Relaxed structures: Cm ScAl3N4(010) [wurtzite (11-20)] on Pnma NdRhO3(011)

2 cells of ScAl3N4(010) on 2 of NdRhO3(011), with [100] along [11-1]; the film is strained by +1.5% and −4.3% in the plane and +1.3% along its normal. The learned potential PET-MAD placed the film on the substrate, for up to three pairs of terminations. DFT then relaxed up to 6 Å on each side of the interface, with the rest of the substrate held and the rest of the film rigid, and the same atoms of each slab alone.

The interface (72 Al, 96 N, 40 Nd, 120 O, 40 Rh and 24 Sc atoms), relaxed in r2SCAN+rVV10:
392
Lattice="5.8228 9.4283 0 -5.8228 9.4283 0 0 0 56" pbc="T T F"
Rh -0.397 3.614 7.511
Rh -0.397 13.042 7.511
O 0.155 1.799 7.633
O 0.155 11.227 7.633
O -2.106 4.237 7.692
O -2.106 13.666 7.692
O -3.201 6.714 7.979
O 2.622 6.714 7.979
Nd 0.397 7.049 8.164
O -1.13 8.804 8.216
O 4.693 8.804 8.216
Nd -3.332 11.393 8.217
Nd 2.491 11.394 8.217
Nd 0.397 16.477 8.164
O 1.184 4.155 8.579
O -4.21 9.166 8.554
O 1.613 9.166 8.554
O 1.184 13.584 8.579
Rh -3.016 5.205 9.176
Rh 2.806 5.205 9.176
Rh -0.012 0.577 9.274
Rh -0.012 10.006 9.274
O -1.125 6.078 9.834
O -1.125 15.506 9.834
O -1.814 10.922 9.882
O 4.009 10.922 9.882
Nd -2.563 8.243 10.077
Nd 3.26 8.243 10.077
Nd -0.381 3.62 10.415
O 1.686 6.445 10.438
O -4.587 11.292 10.392
O 1.236 11.292 10.392
Nd -0.381 13.049 10.415
O 1.686 15.873 10.438
O -0.206 8.708 10.834
O -2.758 13.362 10.83
O 3.064 13.361 10.83
O -0.206 18.136 10.834
Rh -0.04 6.795 11.487
Rh -2.906 11.477 11.514
Rh 2.917 11.477 11.514
Rh -0.04 16.224 11.487
O -3.071 9.513 12.126
O 2.752 9.513 12.126
O 0.134 4.902 12.23
O 0.134 14.33 12.23
O -1.12 2.298 12.538
O -1.801 7.013 12.54
O 4.022 7.013 12.54
O -1.12 11.726 12.538
Nd 2.465 5.225 12.742
Nd -5.377 9.939 12.742
Nd 0.446 9.939 12.742
Nd 2.465 14.653 12.742
O 1.142 7.367 13.151
O -4.053 12.081 13.151
O 1.77 12.081 13.151
O 1.142 16.795 13.151
Rh 0 3.548 13.732
Rh -2.911 8.262 13.732
Rh 2.911 8.262 13.732
Rh 0 12.976 13.732
O -1.77 4.444 14.313
O -1.142 9.158 14.313
O 4.681 9.158 14.313
O -1.77 13.872 14.313
Nd -0.446 6.586 14.721
Nd -2.465 11.3 14.721
Nd 3.357 11.3 14.721
Nd -0.446 16.014 14.721
O 1.142 4.84 14.889
O -4.053 9.554 14.889
O 1.77 9.554 14.889
O 1.142 14.268 14.889
O -0.194 2.28 15.315
O -2.717 6.994 15.315
O 3.106 6.994 15.315
O -0.194 11.708 15.315
Rh 0 0.348 15.933
Rh -2.911 5.062 15.933
Rh 2.911 5.062 15.933
Rh 0 9.776 15.933
O 0.194 7.843 16.55
O -3.106 12.557 16.55
O 2.717 12.557 16.55
O 0.194 17.272 16.55
O -1.142 5.284 16.977
O -1.77 9.998 16.977
O 4.053 9.998 16.977
O -1.142 14.712 16.977
Nd 0.446 3.538 17.144
Nd -3.357 8.252 17.144
Nd 2.465 8.252 17.144
Nd 0.446 12.966 17.144
O 1.77 5.68 17.553
O -4.681 10.394 17.553
O 1.142 10.394 17.553
O 1.77 15.108 17.553
Rh 0 6.575 18.134
Rh -2.911 11.289 18.134
Rh 2.911 11.289 18.134
Rh 0 16.003 18.134
O -1.142 2.756 18.715
O -1.77 7.471 18.715
O 4.053 7.471 18.715
O -1.142 12.185 18.715
Nd -2.465 4.899 19.123
Nd -0.446 9.613 19.123
Nd 5.377 9.613 19.123
Nd -2.465 14.327 19.123
O 1.77 3.152 19.291
O -4.681 7.867 19.291
O 1.142 7.867 19.291
O 1.77 12.581 19.291
O -0.194 5.307 19.717
O -2.717 10.021 19.717
O 3.106 10.021 19.717
O -0.194 14.735 19.717
Rh 0 3.374 20.334
Rh -2.911 8.089 20.334
Rh 2.911 8.089 20.334
Rh 0 12.803 20.334
O 0.194 1.442 20.952
O -3.106 6.156 20.952
O 2.717 6.156 20.952
O 0.194 10.87 20.952
O -1.77 3.597 21.378
O -1.142 8.311 21.378
O 4.681 8.311 21.378
O -1.77 13.025 21.378
Nd 0.446 6.565 21.546
Nd -3.358 11.279 21.546
Nd 2.465 11.279 21.546
Nd 0.446 15.993 21.546
O 1.142 3.993 21.954
O -4.053 8.707 21.954
O 1.77 8.707 21.954
O 1.142 13.421 21.954
Rh 0 0.174 22.535
Rh -2.911 4.888 22.535
Rh 2.911 4.888 22.535
Rh 0 9.602 22.535
O -1.142 5.783 23.116
O -1.77 10.497 23.116
O 4.053 10.497 23.116
O -1.142 15.212 23.116
Nd -2.427 7.899 23.512
Nd 3.323 7.952 23.528
Nd -0.464 12.606 23.484
Nd -0.399 3.291 23.619
O 1.743 6.185 23.619
O -4.701 10.92 23.677
O 1.182 10.908 23.663
O 1.779 15.589 23.679
O 3.134 13.038 24.102
O -0.201 17.744 24.077
O -0.155 8.348 24.167
O -2.737 13.088 24.164
Rh -2.917 11.132 24.726
Rh -0.033 15.815 24.68
Rh 0.041 6.377 24.759
Rh 2.908 11.13 24.771
O -3.098 9.174 25.287
O 0.139 13.915 25.251
O 2.657 9.222 25.394
O 3.976 6.652 25.478
O 0.253 4.486 25.55
O -1.758 6.573 25.717
O -1.178 11.287 25.715
O -1.127 2.011 25.924
Nd -5.402 9.67 25.855
Nd 2.412 14.276 25.898
Nd 2.571 4.829 26.144
Nd 0.442 9.605 26.191
O 1.184 16.412 26.209
O 1.223 6.93 26.377
O -4.061 11.809 26.41
O 1.76 11.75 26.365
Rh 3.087 7.846 26.82
Rh -2.888 7.928 26.847
Rh -0.137 12.65 26.831
Rh -0.065 3.291 27.224
O 4.732 8.8 27.392
O -1.855 4.165 27.571
O -1.252 8.767 27.59
Nd -0.576 6.369 27.8
O -4.153 9.117 27.772
O -1.878 13.227 27.831
Nd -2.568 10.81 27.857
O 0.894 13.93 27.896
Nd 3.525 10.729 28.029
O 3.802 6.531 28.056
O 1.902 8.972 28.094
O -0.221 11.332 28.264
Nd 0.415 16.493 28.328
O 0.883 4.697 28.668
O -2.878 6.691 28.703
O -0.188 1.921 28.82
Rh 2.51 13.61 29.076
Rh -2.408 14.627 29.341
Sc -0.535 12.968 29.577
Al 0.64 1.04 30.143
Sc 1.906 8.337 30.058
N -5.15 8.591 30.223
N -1.975 4.356 30.307
Al -2.191 6.226 30.348
Al 0.922 5.437 30.379
N -0.406 6.783 30.378
N -3.327 11.022 30.409
N 3.647 9.28 30.489
N 1.061 13.93 30.519
N 2.545 6.432 30.592
Al 1.662 12.21 30.813
Al 4.926 8.065 30.872
Al -1.642 10.509 30.926
N -0.004 11.3 30.879
N -1.948 13.451 31.411
Sc -3.739 8.465 31.726
Sc -0.895 3.442 31.791
Al -3.5 12.43 31.763
N -0.188 1.518 31.911
N 0.966 4.335 31.916
N -3.115 6.485 31.977
Al -0.455 7.774 31.993
N 1.111 8.723 31.951
Al 1.038 15.002 32.015
Al -2.24 15.208 31.986
N -1.749 9.15 32.115
Al 3.873 10.191 32.07
N -0.573 16.123 32.11
N 2.454 11.415 32.236
Al 0.763 10.437 32.319
Sc -0.846 12.904 33.289
N -1.809 4.077 33.506
Al -2.155 5.89 33.549
Sc 2.15 8.084 33.538
N -4.718 8.752 33.491
Al -5.076 10.567 33.529
N -3.316 11.461 33.518
Al 1.009 5.339 33.565
N 2.731 6.118 33.612
N -0.405 6.704 33.596
N 3.966 9.105 33.636
N 1.01 13.879 33.571
Al -1.865 10.137 33.724
Al 2.411 12.588 33.69
Al -0.487 17.221 33.669
N -0.198 11.018 33.782
N -1.741 13.405 35.09
N -0.128 1.534 35.18
Sc -0.787 3.479 35.166
N 1.068 4.383 35.215
N -3.061 6.235 35.193
Al -0.471 7.765 35.209
Sc -3.708 8.173 35.159
N 1.126 8.733 35.169
Al 3.982 10.135 35.216
N 2.513 11.445 35.233
Al -3.375 12.489 35.172
Al 1.037 14.838 35.203
Al -2.137 15.199 35.197
N -0.422 16.137 35.228
N -1.858 9.085 35.26
Al 0.8 10.543 35.264
N -1.817 4.011 36.819
Al 1.079 5.421 36.817
Al -2.143 5.815 36.818
N 2.794 6.249 36.818
N -0.415 6.699 36.817
Sc 2.153 8.194 36.819
N -4.728 8.725 36.819
N 4.001 9.136 36.817
Al -1.832 10.135 36.817
Al -5.054 10.529 36.818
N -0.117 10.963 36.818
N -3.326 11.413 36.817
Al 2.428 12.473 36.817
Sc -0.758 12.908 36.819
N 1.089 13.85 36.817
Al -0.484 17.187 36.817
N -0.117 1.535 38.44
Sc -0.758 3.48 38.441
N 1.089 4.422 38.439
N -3.029 6.249 38.44
Al -0.483 7.759 38.439
Sc -3.67 8.194 38.441
N 1.095 8.725 38.441
N -1.822 9.136 38.439
Al 3.991 10.135 38.439
Al 0.769 10.529 38.44
N 2.497 11.413 38.439
Al -3.395 12.473 38.439
N -1.817 13.439 38.441
Al 1.079 14.849 38.439
Al -2.143 15.243 38.44
N -0.415 16.128 38.439
N -1.817 4.011 40.063
Al 1.079 5.421 40.061
Al -2.143 5.815 40.062
N 2.794 6.249 40.061
N -0.415 6.699 40.061
Sc 2.153 8.194 40.063
N -4.728 8.725 40.063
N 4.001 9.136 40.061
Al -1.832 10.135 40.061
Al -5.054 10.529 40.062
N -0.117 10.963 40.061
N -3.326 11.413 40.061
Al 2.428 12.473 40.061
Sc -0.758 12.908 40.063
N 1.089 13.85 40.061
Al -0.484 17.187 40.061
N -0.117 1.535 41.683
Sc -0.758 3.48 41.685
N 1.089 4.422 41.683
N -3.029 6.249 41.683
Al -0.483 7.759 41.683
Sc -3.67 8.194 41.685
N 1.095 8.725 41.685
N -1.822 9.136 41.683
Al 3.991 10.135 41.683
Al 0.769 10.529 41.684
N 2.497 11.413 41.683
Al -3.395 12.473 41.683
N -1.817 13.439 41.685
Al 1.079 14.849 41.683
Al -2.143 15.243 41.684
N -0.415 16.128 41.683
N -1.817 4.011 43.307
Al 1.079 5.421 43.305
Al -2.143 5.815 43.306
N 2.794 6.249 43.305
N -0.415 6.699 43.305
Sc 2.153 8.194 43.307
N -4.728 8.725 43.307
N 4.001 9.136 43.305
Al -1.832 10.135 43.305
Al -5.054 10.529 43.306
N -0.117 10.963 43.305
N -3.326 11.413 43.305
Al 2.428 12.473 43.305
Sc -0.758 12.908 43.307
N 1.089 13.85 43.305
Al -0.484 17.187 43.305
N -0.137 1.538 44.919
N 1.067 4.425 44.894
N -3.048 6.252 44.919
Al -0.492 7.787 44.886
N -1.845 9.139 44.894
Al 3.972 10.134 44.875
Al 0.771 10.518 44.917
N 2.497 11.428 44.909
Al -3.404 12.501 44.886
Al 1.061 14.848 44.875
Al -2.141 15.232 44.917
N -0.414 16.142 44.909
Sc -0.779 3.485 44.966
Sc -3.691 8.199 44.966
N 1.122 8.715 44.981
N -1.79 13.429 44.981
Al 0.991 5.412 46.534
N 2.744 6.204 46.547
N -0.441 6.737 46.515
N 3.959 9.083 46.464
Al -1.921 10.126 46.534
N -0.168 10.918 46.547
N -3.353 11.451 46.515
Al 2.433 12.512 46.52
N 1.047 13.797 46.464
Al -0.478 17.226 46.52
Al -2.169 5.852 46.575
Al -5.081 10.566 46.575
N -1.802 4.042 46.652
Sc 2.107 8.139 46.681
N -4.714 8.756 46.652
Sc -0.804 12.853 46.681
Al 3.954 10.339 47.789
Al 1.043 15.053 47.789
Al -0.573 8.002 47.902
Al 0.944 10.42 47.945
Al -3.485 12.717 47.902
Al -1.968 15.134 47.945
N 0.913 4.364 48.034
N -1.998 9.078 48.034
N 2.481 11.372 48.008
N -0.43 16.086 48.008
N -0.246 1.606 48.095
N -3.157 6.32 48.095
N 1.028 8.682 48.327
N -1.883 13.396 48.327
Sc -0.831 3.511 48.37
Sc -3.742 8.225 48.37

The slab of Pnma NdRhO3(011) alone (40 Nd, 120 O and 40 Rh atoms), relaxed in r2SCAN+rVV10:
200
Lattice="5.8228 9.4283 0 -5.8228 9.4283 0 0 0 34.56" pbc="T T F"
Rh -0.397 3.614 6.645
Rh -0.397 13.042 6.645
O 0.155 1.799 6.766
O -2.106 4.237 6.825
O 0.155 11.227 6.766
O -2.106 13.666 6.825
O -3.201 6.714 7.113
O 2.622 6.714 7.113
Nd 0.397 7.049 7.298
O -1.13 8.804 7.349
O 4.693 8.804 7.349
Nd 0.397 16.477 7.298
Nd -3.332 11.393 7.35
Nd 2.491 11.394 7.35
O 1.184 4.155 7.713
O -4.21 9.166 7.688
O 1.613 9.166 7.688
O 1.184 13.584 7.713
Rh -3.016 5.205 8.309
Rh 2.806 5.205 8.309
Rh -0.012 0.577 8.408
Rh -0.012 10.006 8.408
O -1.125 6.078 8.967
O -1.814 10.922 9.015
O 4.009 10.922 9.015
O -1.125 15.506 8.967
Nd -2.563 8.243 9.211
Nd 3.26 8.243 9.211
Nd -0.381 3.62 9.549
O -4.587 11.292 9.526
O 1.236 11.292 9.526
Nd -0.381 13.049 9.549
O 1.686 6.445 9.572
O 1.686 15.873 9.572
O -0.206 8.708 9.967
O -2.758 13.362 9.963
O 3.064 13.361 9.963
O -0.206 18.136 9.967
Rh -0.04 6.795 10.62
Rh -2.906 11.477 10.647
Rh 2.917 11.477 10.647
Rh -0.04 16.224 10.62
O -3.071 9.513 11.259
O 2.752 9.513 11.259
O 0.134 4.902 11.364
O 0.134 14.33 11.364
O -1.12 2.298 11.671
O -1.801 7.013 11.673
O 4.022 7.013 11.673
O -1.12 11.726 11.671
Nd 2.465 5.225 11.875
Nd -5.377 9.939 11.875
Nd 0.446 9.939 11.875
Nd 2.465 14.653 11.875
O 1.142 7.367 12.284
O -4.053 12.081 12.284
O 1.77 12.081 12.284
O 1.142 16.795 12.284
Rh 0 3.548 12.865
Rh -2.911 8.262 12.865
Rh 2.911 8.262 12.865
Rh 0 12.976 12.865
O -1.77 4.444 13.446
O -1.142 9.158 13.446
O 4.681 9.158 13.446
O -1.77 13.872 13.446
Nd -0.446 6.586 13.855
Nd -2.465 11.3 13.855
Nd 3.357 11.3 13.855
Nd -0.446 16.014 13.855
O 1.142 4.84 14.022
O -4.053 9.554 14.022
O 1.77 9.554 14.022
O 1.142 14.268 14.022
O -0.194 2.28 14.449
O -2.717 6.994 14.449
O 3.106 6.994 14.449
O -0.194 11.708 14.449
Rh 0 0.348 15.066
Rh -2.911 5.062 15.066
Rh 2.911 5.062 15.066
Rh 0 9.776 15.066
O 0.194 7.843 15.683
O -3.106 12.557 15.683
O 2.717 12.557 15.683
O 0.194 17.272 15.683
O -1.142 5.284 16.11
O -1.77 9.998 16.11
O 4.053 9.998 16.11
O -1.142 14.712 16.11
Nd 0.446 3.538 16.277
Nd -3.357 8.252 16.277
Nd 2.465 8.252 16.277
Nd 0.446 12.966 16.277
O 1.77 5.68 16.686
O -4.681 10.394 16.686
O 1.142 10.394 16.686
O 1.77 15.108 16.686
Rh 0 6.575 17.267
Rh -2.911 11.289 17.267
Rh 2.911 11.289 17.267
Rh 0 16.003 17.267
O -1.142 2.756 17.848
O -1.77 7.471 17.848
O 4.053 7.471 17.848
O -1.142 12.185 17.848
Nd -2.465 4.899 18.257
Nd -0.446 9.613 18.257
Nd 5.377 9.613 18.257
Nd -2.465 14.327 18.257
O 1.77 3.152 18.424
O -4.681 7.867 18.424
O 1.142 7.867 18.424
O 1.77 12.581 18.424
O -0.194 5.307 18.851
O -2.717 10.021 18.851
O 3.106 10.021 18.851
O -0.194 14.735 18.851
Rh 0 3.374 19.468
Rh -2.911 8.089 19.468
Rh 2.911 8.089 19.468
Rh 0 12.803 19.468
O 0.194 1.442 20.085
O -3.106 6.156 20.085
O 2.717 6.156 20.085
O 0.194 10.87 20.085
O -1.77 3.597 20.512
O -1.142 8.311 20.512
O 4.681 8.311 20.512
O -1.77 13.025 20.512
Nd 0.446 6.565 20.679
Nd -3.358 11.279 20.679
Nd 2.465 11.279 20.679
Nd 0.446 15.993 20.679
O 1.142 3.993 21.088
O -4.053 8.707 21.088
O 1.77 8.707 21.088
O 1.142 13.421 21.088
Rh 0 0.174 21.669
Rh -2.911 4.888 21.669
Rh 2.911 4.888 21.669
Rh 0 9.602 21.669
O -1.142 5.783 22.25
O -1.77 10.497 22.25
O 4.053 10.497 22.25
O -1.142 15.212 22.25
Nd -0.43 3.199 22.65
Nd -2.451 7.969 22.696
Nd 3.347 7.971 22.695
Nd -0.426 12.604 22.672
O 1.763 6.206 22.801
O -4.678 10.882 22.82
O 1.173 10.889 22.775
O 1.768 15.601 22.84
O -2.707 12.982 23.187
O 3.115 12.957 23.158
O -0.196 8.408 23.331
O -0.189 17.775 23.265
Rh 0.007 6.436 23.865
Rh -2.91 11.087 23.864
Rh 2.883 11.083 23.889
Rh -0.069 15.81 23.87
O 0.193 4.525 24.45
O 0.081 13.919 24.526
O -3.121 9.18 24.582
O 2.704 9.175 24.579
O 3.99 6.629 24.777
O -1.178 1.982 24.931
Nd 2.467 4.881 24.919
O -1.756 6.524 24.905
O -1.13 11.299 24.881
Nd 2.423 14.256 24.855
Nd -5.425 9.654 25.166
O -4.091 11.695 25.45
Nd 0.466 9.57 25.459
O 1.779 11.822 25.539
O 1.012 16.397 25.472
O 1.134 6.981 25.557
Rh 0.001 3.278 26.095
Rh -2.985 7.759 26.059
Rh 3.037 7.875 26.126
Rh -0.23 12.678 26.187
O 4.668 8.805 26.735
O -2.103 13.106 26.651
O -1.724 4.175 26.787
O -1.304 8.579 26.777
Nd -2.517 10.671 26.947
Nd -0.618 6.278 26.992
Nd 3.496 10.92 27.034
O -4.152 8.936 27.174
O 2 9.157 27.206
O -0.092 1.827 27.369
O 1.036 4.506 27.402
O -0.308 11.174 27.383
O 0.316 14.13 27.466
Nd 0.236 16.543 27.549
Rh 2.19 13.928 27.563
O -3.045 6.439 27.657
O 3.362 6.723 27.672
Rh 2.874 4.98 27.772

The strained slab of Cm ScAl3N4(010) [wurtzite (11-20)] alone (72 Al, 96 N and 24 Sc atoms), relaxed in r2SCAN+rVV10:
192
Lattice="5.8228 9.4283 0 -5.8228 9.4283 0 0 0 32" pbc="T T F"
N -1.866 3.969 6.902
Sc 2.112 8.243 6.868
N -4.778 8.683 6.902
Sc -0.799 12.957 6.868
N 2.687 6.338 7.179
N 3.847 9.072 7.242
N -0.224 11.052 7.179
N 0.936 13.786 7.242
Al -1.953 5.709 7.292
N -0.414 6.648 7.258
Al -4.864 10.423 7.292
N -3.326 11.362 7.258
Al 2.363 12.712 7.356
Al -0.549 17.427 7.356
Al 1.07 5.633 7.481
Al -1.841 10.347 7.481
Sc -0.775 3.423 8.555
Sc -3.687 8.137 8.555
N 1.132 8.758 8.584
N -1.779 13.473 8.584
N -0.143 1.495 8.707
N -3.055 6.209 8.707
Al -0.449 7.8 8.735
Al 3.932 10.132 8.73
Al 0.777 10.564 8.681
N 2.498 11.453 8.746
Al -3.361 12.514 8.735
Al 1.02 14.846 8.73
Al -2.135 15.278 8.681
N -0.414 16.167 8.746
N 1.069 4.362 8.799
N -1.842 9.076 8.799
Sc 2.167 8.18 10.245
Sc -0.744 12.894 10.245
N -1.755 4.013 10.252
Al -2.102 5.819 10.331
N 2.804 6.231 10.342
N -4.667 8.727 10.252
Al -5.013 10.533 10.331
N -0.107 10.945 10.342
Al 1.091 5.407 10.398
N -0.372 6.72 10.358
N 4.002 9.137 10.364
Al -1.82 10.121 10.398
N -3.284 11.434 10.358
Al 2.452 12.514 10.36
N 1.091 13.851 10.364
Al -0.46 17.229 10.36
N -0.092 1.53 11.944
Sc -0.743 3.469 11.919
N -3.003 6.244 11.944
Sc -3.654 8.183 11.919
N 1.163 8.727 11.918
Al 0.817 10.531 11.942
N 2.54 11.434 11.95
N -1.748 13.441 11.918
Al -2.095 15.245 11.942
N -0.371 16.149 11.95
N 1.111 4.397 11.982
Al -0.435 7.775 11.964
N -1.801 9.112 11.982
Al 4.013 10.133 11.956
Al -3.346 12.489 11.964
Al 1.102 14.847 11.956
N -1.777 4.013 13.567
Al 1.119 5.423 13.566
Al -2.103 5.817 13.566
N 2.834 6.252 13.566
N -0.375 6.702 13.565
Sc 2.193 8.196 13.567
N -4.688 8.727 13.567
N 4.041 9.138 13.565
Al -1.792 10.137 13.566
Al -5.014 10.531 13.566
N -0.078 10.966 13.566
N -3.286 11.416 13.565
Al 2.468 12.475 13.566
Sc -0.718 12.91 13.567
N 1.129 13.852 13.565
Al -0.443 17.189 13.566
N -0.077 1.537 15.188
Sc -0.718 3.482 15.189
N 1.129 4.424 15.187
N -2.989 6.252 15.188
Al -0.443 7.761 15.187
Sc -3.63 8.196 15.189
N 1.135 8.727 15.189
N -1.782 9.138 15.187
Al 4.031 10.137 15.187
Al 0.809 10.531 15.188
N 2.537 11.416 15.187
Al -3.355 12.475 15.187
N -1.777 13.441 15.189
Al 1.119 14.851 15.187
Al -2.103 15.245 15.188
N -0.375 16.13 15.187
N -1.777 4.013 16.811
Al 1.119 5.423 16.809
Al -2.103 5.817 16.81
N 2.834 6.252 16.81
N -0.375 6.702 16.809
Sc 2.193 8.196 16.811
N -4.688 8.727 16.811
N 4.041 9.138 16.809
Al -1.792 10.137 16.809
Al -5.014 10.531 16.81
N -0.078 10.966 16.81
N -3.286 11.416 16.809
Al 2.468 12.475 16.809
Sc -0.718 12.91 16.811
N 1.129 13.852 16.809
Al -0.443 17.189 16.809
N -0.077 1.537 18.432
Sc -0.718 3.482 18.433
N 1.129 4.424 18.431
N -2.989 6.252 18.432
Al -0.443 7.761 18.431
Sc -3.63 8.196 18.433
N 1.135 8.727 18.433
N -1.782 9.138 18.431
Al 4.031 10.137 18.431
Al 0.809 10.531 18.432
N 2.537 11.416 18.431
Al -3.355 12.475 18.431
N -1.777 13.441 18.433
Al 1.119 14.851 18.431
Al -2.103 15.245 18.432
N -0.375 16.13 18.431
N -1.777 4.013 20.055
Al 1.119 5.423 20.053
Al -2.103 5.817 20.054
N 2.834 6.252 20.053
N -0.375 6.702 20.053
Sc 2.193 8.196 20.055
N -4.688 8.727 20.055
N 4.041 9.138 20.053
Al -1.792 10.137 20.053
Al -5.014 10.531 20.054
N -0.078 10.966 20.053
N -3.286 11.416 20.053
Al 2.468 12.475 20.053
Sc -0.718 12.91 20.055
N 1.129 13.852 20.053
Al -0.443 17.189 20.053
N 1.107 4.428 21.643
Al -0.452 7.789 21.635
N -1.805 9.142 21.643
Al 4.012 10.136 21.623
Al -3.364 12.503 21.635
Al 1.101 14.851 21.623
N -0.096 1.54 21.667
Sc -0.74 3.487 21.714
N -3.008 6.254 21.667
Sc -3.651 8.201 21.714
N 1.162 8.717 21.73
Al 0.811 10.521 21.666
N 2.537 11.43 21.657
N -1.75 13.431 21.73
Al -2.101 15.235 21.666
N -0.374 16.144 21.657
N 3.999 9.085 23.212
N 1.087 13.799 23.212
Al 1.031 5.414 23.283
Al -2.129 5.854 23.323
N 2.784 6.206 23.295
N -0.401 6.739 23.263
Al -1.881 10.128 23.283
Al -5.041 10.569 23.323
N -0.128 10.92 23.295
N -3.313 11.453 23.263
Al 2.473 12.514 23.268
Al -0.438 17.229 23.268
N -1.762 4.044 23.4
Sc 2.147 8.141 23.429
N -4.674 8.758 23.4
Sc -0.764 12.855 23.429
Al 3.994 10.341 24.538
Al 1.083 15.055 24.538
Al -0.533 8.005 24.65
Al 0.984 10.422 24.694
Al -3.445 12.719 24.65
Al -1.928 15.136 24.694
N -0.206 1.608 24.843
N 0.953 4.366 24.782
N -3.117 6.323 24.843
N -1.958 9.08 24.782
N 2.521 11.374 24.756
N -0.39 16.088 24.756
Sc -0.791 3.513 25.118
Sc -3.702 8.227 25.118
N 1.068 8.684 25.076
N -1.843 13.398 25.076
